Computed properties of Hf3TaAl2C2 (P-3m1)

Hf3TaAl2C2 was derived from Hf3TaAl2C2 (P3m1; itself a constructed crystal) by rearranging the Hf and Ta atoms into a pattern of space group P-3m1.

Method
The geometry is from r2SCAN (VASP, 520 eV cutoff) under symmetry constraints. Single-point runs followed with the hybrid HSE06 (VASP). Values from PBEsol (GPAW) follow a separate relaxation.

Computing times, on virtual CPUs of a shared AMD EPYC server
Method | k-points | One run
r2SCAN (VASP) | 11×11×1 | not given
r2SCAN (GPAW) | 11×11×1 | 6.2 min on 8 CPUs
PBEsol (GPAW) | 11×11×1 | 2.3 min on 8 CPUs
v2-sregTM (VASP) | 11×11×1 | not given
LAK (VASP) | 11×11×1 | not given
HSE06 (VASP) | 10×10×1 | not given
One run is the wall time to compute the 16-atom cell from scratch, at fixed geometry with those k-points, plus any analysis of its bands, orbitals and charges, which differs between methods. HSE06 (VASP) takes its exact exchange from every second k-point along each axis.

The formation energy's elemental references include diamond-cubic C. HSE06 tends to make a metal's bands too wide and its moments too large, so a GGA is often nearer to measurement. The density of states is a broadened average over interpolated bands, and can be 20% or more from the value at the Fermi level itself. The k-mesh alone can make changes of about 3% in the density of states, so its trend here is hardly resolved.

Properties
Method | Formation energy (eV/atom) | Volume per atom (Å³) | Density of states within 0.4 eV of E_F (states/eV per atom)
r2SCAN | −0.770 | 15.84 | 0.29
HSE06 | n/a | n/a | 0.24
PBEsol | −0.693 | 15.71 | 0.32

It has no band gap in r2SCAN, and the states at the Fermi level are mainly Hf d and Ta d. It has none in HSE06 either.

Stability
At 0 K, the machine-learned potential PET-OMAD-S finds no imaginary vibration in a supercell of 64 atoms.

Structure
data_Hf3TaAl2C2
_symmetry_space_group_name_H-M 'P-3m1'
_symmetry_Int_Tables_number 164
_cell_length_a 3.202
_cell_length_b 3.202
_cell_length_c 28.535
_cell_angle_alpha 90
_cell_angle_beta 90
_cell_angle_gamma 120
loop_
_atom_site_label
_atom_site_fract_x
_atom_site_fract_y
_atom_site_fract_z
C1 0 0 0.246
C2 0 0 0
C3 0 0 0.5
Al1 0.6667 0.3333 0.1265
Al2 0.3333 0.6667 0.3735
Hf1 0.6667 0.3333 0.4556
Hf2 0.3333 0.6667 0.0445
Hf3 0.6667 0.3333 0.2911
Ta1 0.3333 0.6667 0.2037